Relaxed structures from a DFT study of O3 adsorbed on hydroxylated bixbyite In2O3(111), with 3.4 bridging OH per nm²

They can include metastable forms and reference structures, such as a clean host or a free molecule. Learned potentials proposed many of the starting structures, and made any amorphous part.

A slab (H12In48O81), relaxed in r2SCAN+rVV10 with the first 49 atoms held:
141
Lattice="14.3236 0 0 -7.1618 12.4046 0 0 0 28" pbc="T T F"
H 4.276 0.312 5.001
H 11.913 3.546 5
H 5.291 8.563 5
H 0.086 6.326 5.257
H -1.729 9.163 5.256
H 1.632 9.319 5.257
O 4.125 0.157 5.938
O 12.12 3.493 5.937
O 5.232 8.755 5.94
O -0.043 6.332 6.211
O 1.694 9.202 6.211
O -1.659 9.272 6.21
O 3.449 5.996 6.622
O -3.696 6.417 6.621
O 0.241 12.394 6.621
O 8.838 3.029 6.812
O 5.363 3.233 6.812
O 7.277 6.14 6.812
O 10.528 0.131 6.859
O 2.008 3.218 6.858
O 8.942 9.053 6.859
In -1.904 5.331 7.169
In 3.492 8.091 7.17
In -1.595 11.385 7.169
In 3.666 1.933 7.328
In 7.031 1.986 7.265
In 10.812 2.209 7.328
In 9.084 5.096 7.264
In 5.364 5.319 7.264
In 7 8.26 7.328
In -0.003 8.269 7.389
In 1.7 5.216 7.525
In -3.497 8.32 7.525
In 1.79 11.269 7.525
In 0.347 2.245 7.673
In -5.394 10.978 7.673
In 5.04 11.583 7.672
O 1.87 0.644 7.817
O 12.826 1.298 7.816
O 6.782 10.46 7.818
O -0.257 4.351 8.133
O 3.517 10.007 8.134
O -3.268 10.448 8.133
O 5.279 0.783 8.196
O 11.002 4.181 8.196
O 5.197 7.437 8.195
O -1.653 7.294 8.305
O 1.667 7.327 8.305
O -0.021 10.185 8.306
O 7.311 2.251 9.326
O 5.444 4.948 9.329
O 8.71 5.208 9.323
O 10.551 1.841 9.523
O 3.478 2.343 9.526
O 7.447 8.216 9.524
O 1.941 4.883 9.69
O -3.906 8.281 9.692
O 1.957 11.645 9.689
O 0.291 2.02 9.847
O 5.261 11.647 9.847
O -5.555 11.134 9.851
In 2.055 0.869 10.166
In 5.41 1.287 10.205
In 12.537 1.344 10.167
In 10.498 4.039 10.2
In 5.558 7.072 10.205
In 6.886 10.185 10.163
In 0 4.139 10.313
In -3.569 10.329 10.325
In 3.572 10.336 10.313
In 7.156 4.136 10.366
In 8.757 1.2 10.455
In 3.814 4.219 10.464
In 1.782 6.928 10.456
In 8.902 6.984 10.454
In -2.061 7.394 10.461
In 0.262 10.49 10.46
O -0.293 6.249 10.773
O 1.896 9.025 10.775
O -1.602 9.531 10.795
O -1.934 3.383 10.947
O 5.194 9.039 10.946
O -3.267 12.383 10.948
O 6.878 0.063 11.124
O 10.828 5.918 11.114
O 3.76 6.427 11.135
O 5.595 3.045 11.377
O 8.883 3.332 11.376
O 6.995 6.037 11.374
O 12.65 0.939 12.312
O 1.648 0.979 12.312
O 7.18 10.487 12.308
O 9.145 0.853 12.456
O 0.267 3.947 12.49
O 3.324 4.076 12.466
O 9.029 7.486 12.461
O -3.864 10.194 12.511
O 3.613 10.666 12.489
O 1.478 6.99 12.809
O -1.907 7.595 12.766
O 0.381 10.234 12.768
In -0.357 6.037 12.956
In 2.104 9.097 12.958
In -1.745 9.671 13.009
In -1.688 3.049 13.108
In 5.356 9.412 13.106
In -3.679 12.348 13.105
In -0.001 0.001 13.214
In 7.351 0.023 13.314
In 3.491 6.058 13.329
In 10.651 6.313 13.296
In 8.97 2.954 13.447
In 7.276 6.287 13.445
In 8.74 9.306 13.439
In 10.842 0.177 13.463
In 1.892 2.936 13.466
In 5.232 3.167 13.45
O -1.764 11.669 13.74
O -2.006 5.043 13.778
O 3.779 8.145 13.775
O 7.06 2.132 13.888
O 8.956 5.051 13.893
O 5.466 5.238 13.891
O 3.671 1.842 14.042
O 10.895 2.268 14.042
O 6.912 8.301 14.034
O 0.03 1.94 14.405
O -5.504 11.402 14.4
O 5.468 11.46 14.404
O 2.175 4.788 14.697
O 1.935 11.903 14.688
O -4.203 8.055 14.758
O -0.941 9.16 15.209
H -0.109 1.951 15.358
H 5.53 11.337 15.357
H -5.406 11.499 15.354
O -2.91 10.014 15.464
H 2.345 4.766 15.643
H 9.806 7.807 15.635
H 1.87 12.039 15.637
O -1.85 9.627 16.027

A slab (H12In48O81), relaxed in r2SCAN+rVV10 with the first 49 atoms held:
141
Lattice="14.3236 0 0 -7.1618 12.4046 0 0 0 28" pbc="T T F"
H 4.276 0.312 5.001
H 11.913 3.546 5
H 5.291 8.563 5
H 0.086 6.326 5.257
H -1.729 9.163 5.256
H 1.632 9.319 5.257
O 4.125 0.157 5.938
O 12.12 3.493 5.937
O 5.232 8.755 5.94
O -0.043 6.332 6.211
O 1.694 9.202 6.211
O -1.659 9.272 6.21
O 3.449 5.996 6.622
O -3.696 6.417 6.621
O 0.241 12.394 6.621
O 8.838 3.029 6.812
O 5.363 3.233 6.812
O 7.277 6.14 6.812
O 10.528 0.131 6.859
O 2.008 3.218 6.858
O 8.942 9.053 6.859
In -1.904 5.331 7.169
In 3.492 8.091 7.17
In -1.595 11.385 7.169
In 3.666 1.933 7.328
In 7.031 1.986 7.265
In 10.812 2.209 7.328
In 9.084 5.096 7.264
In 5.364 5.319 7.264
In 7 8.26 7.328
In -0.003 8.269 7.389
In 1.7 5.216 7.525
In -3.497 8.32 7.525
In 1.79 11.269 7.525
In 0.347 2.245 7.673
In -5.394 10.978 7.673
In 5.04 11.583 7.672
O 1.87 0.644 7.817
O 12.826 1.298 7.816
O 6.782 10.46 7.818
O -0.257 4.351 8.133
O 3.517 10.007 8.134
O -3.268 10.448 8.133
O 5.279 0.783 8.196
O 11.002 4.181 8.196
O 5.197 7.437 8.195
O -1.653 7.294 8.305
O 1.667 7.327 8.305
O -0.021 10.185 8.306
O 7.32 2.24 9.327
O 5.457 4.935 9.32
O 8.723 5.201 9.326
O 10.553 1.845 9.526
O 3.478 2.342 9.519
O 7.444 8.224 9.507
O 1.93 4.886 9.699
O -3.902 8.271 9.687
O 1.959 11.649 9.685
O 5.262 11.645 9.839
O 0.289 2.038 9.855
O -5.559 11.14 9.851
In 12.539 1.341 10.143
In 2.055 0.881 10.177
In 5.417 1.278 10.206
In 10.498 4.045 10.207
In 5.562 7.07 10.201
In 6.885 10.187 10.163
In -0.005 4.159 10.335
In -3.581 10.328 10.319
In 3.574 10.338 10.307
In 7.159 4.126 10.369
In 8.885 6.99 10.425
In 8.76 1.193 10.466
In 3.822 4.216 10.453
In 1.802 6.932 10.464
In -2.057 7.379 10.457
In 0.267 10.481 10.458
O -0.301 6.256 10.821
O 1.897 9.04 10.759
O -1.607 9.51 10.79
O 5.198 9.041 10.944
O -3.267 12.382 10.945
O -1.937 3.381 10.961
O 6.873 0.038 11.133
O 3.785 6.408 11.119
O 10.829 5.929 11.154
O 5.609 3.03 11.374
O 8.891 3.324 11.377
O 7.001 6.033 11.359
O 12.657 0.888 12.281
O 1.645 1 12.318
O 7.178 10.489 12.309
O 3.328 4.049 12.44
O 8.958 7.57 12.402
O 9.13 0.842 12.468
O -3.876 10.202 12.5
O 3.611 10.664 12.481
O 0.198 3.992 12.557
O 1.563 7.006 12.731
O -1.902 7.583 12.835
O 0.364 10.184 12.805
In -0.291 6.106 13.039
In 2.125 9.092 12.952
In -1.766 9.672 12.968
In -1.646 2.918 13.074
In 5.357 9.413 13.11
In -3.662 12.352 13.108
In -7.148 12.394 13.216
In 7.327 0.003 13.33
In 3.508 6.042 13.336
In 10.528 6.47 13.28
In 8.974 2.966 13.448
In 7.239 6.306 13.438
In 10.822 0.152 13.472
In 1.904 2.97 13.502
In 5.236 3.158 13.45
In 8.718 9.342 13.466
O -2.261 4.951 13.743
O 3.802 8.145 13.776
O -1.778 11.605 13.774
O 7.068 2.127 13.887
O 8.938 5.09 13.858
O 5.472 5.227 13.861
O 3.684 1.832 14.034
O 10.912 2.247 14.021
O 6.903 8.311 14.053
O 0.021 1.922 14.398
O -5.498 11.418 14.411
O 5.464 11.465 14.402
O 2.358 4.732 14.732
O -4.168 8.153 14.687
O 1.922 11.88 14.691
H 1.599 5.183 15.141
O -0.101 6.038 15.176
H -0.145 1.984 15.345
O -2.164 5.064 15.25
H 5.52 11.336 15.355
H -5.425 11.536 15.364
O -0.848 4.879 15.567
H -4.276 7.973 15.625
H 1.858 11.985 15.644

A slab (H12In48O81), relaxed in r2SCAN+rVV10 with the first 49 atoms held:
141
Lattice="14.3236 0 0 -7.1618 12.4046 0 0 0 28" pbc="T T F"
H 4.276 0.312 5.001
H 11.913 3.546 5
H 5.291 8.563 5
H 0.086 6.326 5.257
H -1.729 9.163 5.256
H 1.632 9.319 5.257
O 4.125 0.157 5.938
O 12.12 3.493 5.937
O 5.232 8.755 5.94
O -0.043 6.332 6.211
O 1.694 9.202 6.211
O -1.659 9.272 6.21
O 3.449 5.996 6.622
O -3.696 6.417 6.621
O 0.241 12.394 6.621
O 8.838 3.029 6.812
O 5.363 3.233 6.812
O 7.277 6.14 6.812
O 10.528 0.131 6.859
O 2.008 3.218 6.858
O 8.942 9.053 6.859
In -1.904 5.331 7.169
In 3.492 8.091 7.17
In -1.595 11.385 7.169
In 3.666 1.933 7.328
In 7.031 1.986 7.265
In 10.812 2.209 7.328
In 9.084 5.096 7.264
In 5.364 5.319 7.264
In 7 8.26 7.328
In -0.003 8.269 7.389
In 1.7 5.216 7.525
In -3.497 8.32 7.525
In 1.79 11.269 7.525
In 0.347 2.245 7.673
In -5.394 10.978 7.673
In 5.04 11.583 7.672
O 1.87 0.644 7.817
O 12.826 1.298 7.816
O 6.782 10.46 7.818
O -0.257 4.351 8.133
O 3.517 10.007 8.134
O -3.268 10.448 8.133
O 5.279 0.783 8.196
O 11.002 4.181 8.196
O 5.197 7.437 8.195
O -1.653 7.294 8.305
O 1.667 7.327 8.305
O -0.021 10.185 8.306
O 7.314 2.254 9.324
O 5.453 4.944 9.326
O 8.722 5.213 9.329
O 10.551 1.843 9.524
O 3.477 2.343 9.523
O 7.449 8.217 9.526
O 1.942 4.884 9.689
O -3.906 8.279 9.69
O 1.96 11.644 9.692
O 0.291 2.021 9.847
O -5.561 11.138 9.848
O 5.255 11.645 9.85
In 2.054 0.871 10.167
In 5.408 1.289 10.201
In 12.536 1.344 10.163
In 10.504 4.051 10.206
In 5.568 7.072 10.204
In 6.884 10.187 10.165
In 0.001 4.14 10.313
In -3.58 10.332 10.313
In 3.565 10.328 10.325
In 7.162 4.136 10.366
In 8.757 1.2 10.454
In 3.82 4.217 10.454
In 1.788 6.929 10.459
In 8.905 6.988 10.463
In -2.056 7.394 10.456
In 0.269 10.489 10.461
O -0.297 6.247 10.774
O 1.891 9.022 10.795
O -1.607 9.53 10.772
O -1.934 3.384 10.946
O 5.193 9.039 10.947
O -3.268 12.385 10.946
O 6.87 0.065 11.115
O 10.845 5.931 11.135
O 3.774 6.413 11.124
O 5.602 3.042 11.375
O 8.889 3.325 11.374
O 6.998 6.034 11.376
O 12.65 0.939 12.307
O 1.647 0.976 12.312
O 7.183 10.485 12.311
O 9.129 0.839 12.46
O 0.266 3.94 12.489
O 3.325 4.054 12.455
O 9.027 7.484 12.465
O -3.879 10.197 12.49
O 3.596 10.649 12.511
O 1.508 6.954 12.769
O -1.85 7.626 12.809
O 0.366 10.254 12.764
In -0.338 6.031 12.958
In 2.083 9.078 13.008
In -1.758 9.693 12.955
In -1.692 3.056 13.106
In 5.37 9.415 13.103
In -3.68 12.338 13.108
In 7.16 12.402 13.213
In 7.303 0.019 13.297
In 3.503 6.022 13.313
In -3.664 6.349 13.328
In 10.847 0.178 13.44
In 8.966 2.956 13.445
In 5.233 3.155 13.447
In 7.285 6.287 13.449
In 1.891 2.922 13.463
In 8.756 9.295 13.465
O 3.825 8.093 13.738
O -2.001 5.056 13.775
O -1.794 11.617 13.777
O 7.056 2.12 13.893
O 8.962 5.048 13.89
O 5.475 5.221 13.887
O 3.676 1.832 14.042
O 10.892 2.265 14.034
O 6.918 8.301 14.041
O 0.027 1.936 14.404
O -5.5 11.405 14.404
O 5.461 11.467 14.4
O 2.178 4.772 14.689
O -4.106 8.124 14.697
O 1.912 12.007 14.755
O 1.246 8.643 15.211
H -0.113 1.943 15.357
H 5.497 11.334 15.353
H -5.422 11.52 15.357
O 2.994 9.889 15.463
H 2.337 4.756 15.637
H -4.213 7.986 15.643
H 1.852 12.398 15.633
O 2.122 9.174 16.027

A slab (H12In48O81), relaxed in r2SCAN+rVV10 with the first 49 atoms held:
141
Lattice="14.3236 0 0 -7.1618 12.4046 0 0 0 28" pbc="T T F"
H 4.276 0.312 5.001
H 11.913 3.546 5
H 5.291 8.563 5
H 0.086 6.326 5.257
H -1.729 9.163 5.256
H 1.632 9.319 5.257
O 4.125 0.157 5.938
O 12.12 3.493 5.937
O 5.232 8.755 5.94
O -0.043 6.332 6.211
O 1.694 9.202 6.211
O -1.659 9.272 6.21
O 3.449 5.996 6.622
O -3.696 6.417 6.621
O 0.241 12.394 6.621
O 8.838 3.029 6.812
O 5.363 3.233 6.812
O 7.277 6.14 6.812
O 10.528 0.131 6.859
O 2.008 3.218 6.858
O 8.942 9.053 6.859
In -1.904 5.331 7.169
In 3.492 8.091 7.17
In -1.595 11.385 7.169
In 3.666 1.933 7.328
In 7.031 1.986 7.265
In 10.812 2.209 7.328
In 9.084 5.096 7.264
In 5.364 5.319 7.264
In 7 8.26 7.328
In -0.003 8.269 7.389
In 1.7 5.216 7.525
In -3.497 8.32 7.525
In 1.79 11.269 7.525
In 0.347 2.245 7.673
In -5.394 10.978 7.673
In 5.04 11.583 7.672
O 1.87 0.644 7.817
O 12.826 1.298 7.816
O 6.782 10.46 7.818
O -0.257 4.351 8.133
O 3.517 10.007 8.134
O -3.268 10.448 8.133
O 5.279 0.783 8.196
O 11.002 4.181 8.196
O 5.197 7.437 8.195
O -1.653 7.294 8.305
O 1.667 7.327 8.305
O -0.021 10.185 8.306
O 7.314 2.252 9.324
O 5.45 4.944 9.326
O 8.716 5.208 9.327
O 10.551 1.842 9.526
O 3.478 2.344 9.525
O 7.448 8.216 9.525
O 1.942 4.883 9.689
O -3.907 8.279 9.689
O 1.959 11.645 9.693
O 0.293 2.022 9.848
O -5.558 11.138 9.849
O 5.256 11.645 9.85
In 2.055 0.871 10.169
In 5.406 1.293 10.2
In 12.539 1.345 10.163
In 10.502 4.045 10.204
In 5.567 7.071 10.204
In 6.886 10.186 10.167
In 0.001 4.142 10.315
In -3.575 10.331 10.317
In 3.567 10.328 10.323
In 7.16 4.135 10.365
In 8.757 1.2 10.458
In 3.818 4.22 10.458
In 1.787 6.929 10.458
In 8.904 6.985 10.461
In -2.06 7.391 10.456
In 0.266 10.489 10.457
O -0.292 6.249 10.774
O 1.891 9.023 10.788
O -1.605 9.535 10.778
O -1.933 3.384 10.948
O 5.194 9.038 10.946
O -3.265 12.386 10.949
O 6.871 0.07 11.112
O 10.833 5.923 11.125
O 3.771 6.417 11.126
O 5.6 3.044 11.376
O 8.886 3.319 11.375
O 6.995 6.032 11.376
O 12.655 0.94 12.306
O 1.651 0.978 12.313
O 7.182 10.483 12.313
O 9.129 0.841 12.469
O 0.268 3.949 12.493
O 3.328 4.066 12.46
O 9.022 7.483 12.464
O -3.875 10.198 12.495
O 3.602 10.652 12.509
O 0.371 10.264 12.745
O 1.505 6.966 12.785
O -1.882 7.611 12.755
In -0.343 6.046 12.962
In 2.083 9.08 12.996
In -1.754 9.671 12.976
In -1.686 3.06 13.108
In 5.365 9.405 13.107
In -3.673 12.336 13.11
In -7.159 12.402 13.212
In 7.295 0.025 13.292
In 3.508 6.044 13.321
In 10.655 6.343 13.319
In 10.857 0.177 13.433
In 8.966 2.953 13.449
In 5.232 3.165 13.447
In 7.286 6.287 13.45
In 1.894 2.93 13.462
In 8.757 9.295 13.464
O -1.999 5.059 13.779
O 3.805 8.119 13.755
O -1.788 11.606 13.787
O 7.053 2.122 13.889
O 8.962 5.044 13.887
O 5.477 5.228 13.893
O 3.679 1.833 14.039
O 10.896 2.262 14.033
O 6.919 8.3 14.043
O 0.029 1.939 14.402
O -5.498 11.406 14.406
O 5.465 11.47 14.404
O 2.185 4.778 14.7
O -4.096 8.125 14.681
O 1.912 11.93 14.703
O -0.236 8.53 14.92
H -0.11 1.95 15.355
O 1.671 9.506 15.38
H 5.522 11.351 15.358
H -5.422 11.522 15.358
H 2.385 4.736 15.639
H -4.143 8.018 15.635
H 1.86 12.115 15.647
O 0.51 9.126 15.787

A slab (H12In48O81), relaxed in r2SCAN+rVV10 with the first 49 atoms held:
141
Lattice="14.3236 0 0 -7.1618 12.4046 0 0 0 28" pbc="T T F"
H 4.276 0.312 5.001
H 11.913 3.546 5
H 5.291 8.563 5
H 0.086 6.326 5.257
H -1.729 9.163 5.256
H 1.632 9.319 5.257
O 4.125 0.157 5.938
O 12.12 3.493 5.937
O 5.232 8.755 5.94
O -0.043 6.332 6.211
O 1.694 9.202 6.211
O -1.659 9.272 6.21
O 3.449 5.996 6.622
O -3.696 6.417 6.621
O 0.241 12.394 6.621
O 8.838 3.029 6.812
O 5.363 3.233 6.812
O 7.277 6.14 6.812
O 10.528 0.131 6.859
O 2.008 3.218 6.858
O 8.942 9.053 6.859
In -1.904 5.331 7.169
In 3.492 8.091 7.17
In -1.595 11.385 7.169
In 3.666 1.933 7.328
In 7.031 1.986 7.265
In 10.812 2.209 7.328
In 9.084 5.096 7.264
In 5.364 5.319 7.264
In 7 8.26 7.328
In -0.003 8.269 7.389
In 1.7 5.216 7.525
In -3.497 8.32 7.525
In 1.79 11.269 7.525
In 0.347 2.245 7.673
In -5.394 10.978 7.673
In 5.04 11.583 7.672
O 1.87 0.644 7.817
O 12.826 1.298 7.816
O 6.782 10.46 7.818
O -0.257 4.351 8.133
O 3.517 10.007 8.134
O -3.268 10.448 8.133
O 5.279 0.783 8.196
O 11.002 4.181 8.196
O 5.197 7.437 8.195
O -1.653 7.294 8.305
O 1.667 7.327 8.305
O -0.021 10.185 8.306
O 7.313 2.245 9.329
O 5.448 4.945 9.328
O 8.719 5.21 9.328
O 10.55 1.844 9.523
O 3.48 2.342 9.525
O 7.448 8.217 9.525
O 1.942 4.882 9.687
O -3.907 8.279 9.69
O 1.959 11.645 9.693
O 0.29 2.02 9.846
O -5.561 11.139 9.848
O 5.26 11.645 9.846
In 2.056 0.872 10.169
In 5.415 1.283 10.207
In 12.534 1.344 10.164
In 10.502 4.051 10.206
In 5.562 7.071 10.206
In 6.885 10.184 10.172
In 0.001 4.139 10.309
In -3.583 10.332 10.313
In 3.574 10.331 10.311
In 7.16 4.134 10.366
In 8.763 1.201 10.461
In 3.818 4.217 10.463
In 1.785 6.925 10.455
In 8.901 6.988 10.463
In -2.059 7.393 10.454
In 0.267 10.486 10.457
O -0.294 6.252 10.77
O 1.891 9.024 10.772
O -1.607 9.531 10.774
O -1.934 3.386 10.945
O -3.262 12.382 10.948
O 5.192 9.035 10.95
O 6.884 0.053 11.138
O 10.841 5.932 11.131
O 3.763 6.422 11.132
O 5.599 3.041 11.376
O 8.889 3.329 11.378
O 6.995 6.032 11.375
O 12.63 0.941 12.304
O 1.647 0.976 12.308
O 7.174 10.485 12.315
O 9.142 0.86 12.47
O 0.273 3.952 12.477
O 3.326 4.07 12.464
O 9.022 7.485 12.466
O -3.885 10.198 12.489
O 3.602 10.653 12.487
O 1.487 6.979 12.803
O -1.863 7.618 12.807
O 0.364 10.202 12.797
In -0.348 6.027 12.951
In 2.104 9.083 12.955
In -1.774 9.684 12.955
In -1.682 3.046 13.101
In 5.359 9.409 13.118
In -3.681 12.34 13.112
In 14.312 0.004 13.211
In 7.322 0.003 13.328
In 3.498 6.051 13.328
In 10.653 6.346 13.326
In 5.231 3.164 13.449
In 7.282 6.285 13.449
In 10.833 0.149 13.468
In 1.891 2.932 13.465
In 8.956 2.954 13.452
In 8.747 9.298 13.467
O -2.009 5.043 13.766
O 3.781 8.137 13.773
O -1.789 11.61 13.771
O 7.05 2.117 13.888
O 8.961 5.045 13.892
O 5.47 5.232 13.888
O 3.675 1.836 14.037
O 6.911 8.295 14.038
O 10.893 2.25 14.064
O 0.02 1.959 14.367
O -5.505 11.41 14.4
O 5.453 11.472 14.397
O 2.174 4.783 14.692
O -4.111 8.126 14.695
O 1.901 11.876 14.678
H -0.192 1.945 15.312
H 5.495 11.447 15.362
H -5.451 11.529 15.354
H 2.334 4.756 15.639
H -4.22 7.993 15.641
H 1.853 12.094 15.614
O 12.918 1.132 16.626
O 11.669 1.422 16.62
O 10.876 0.437 16.673
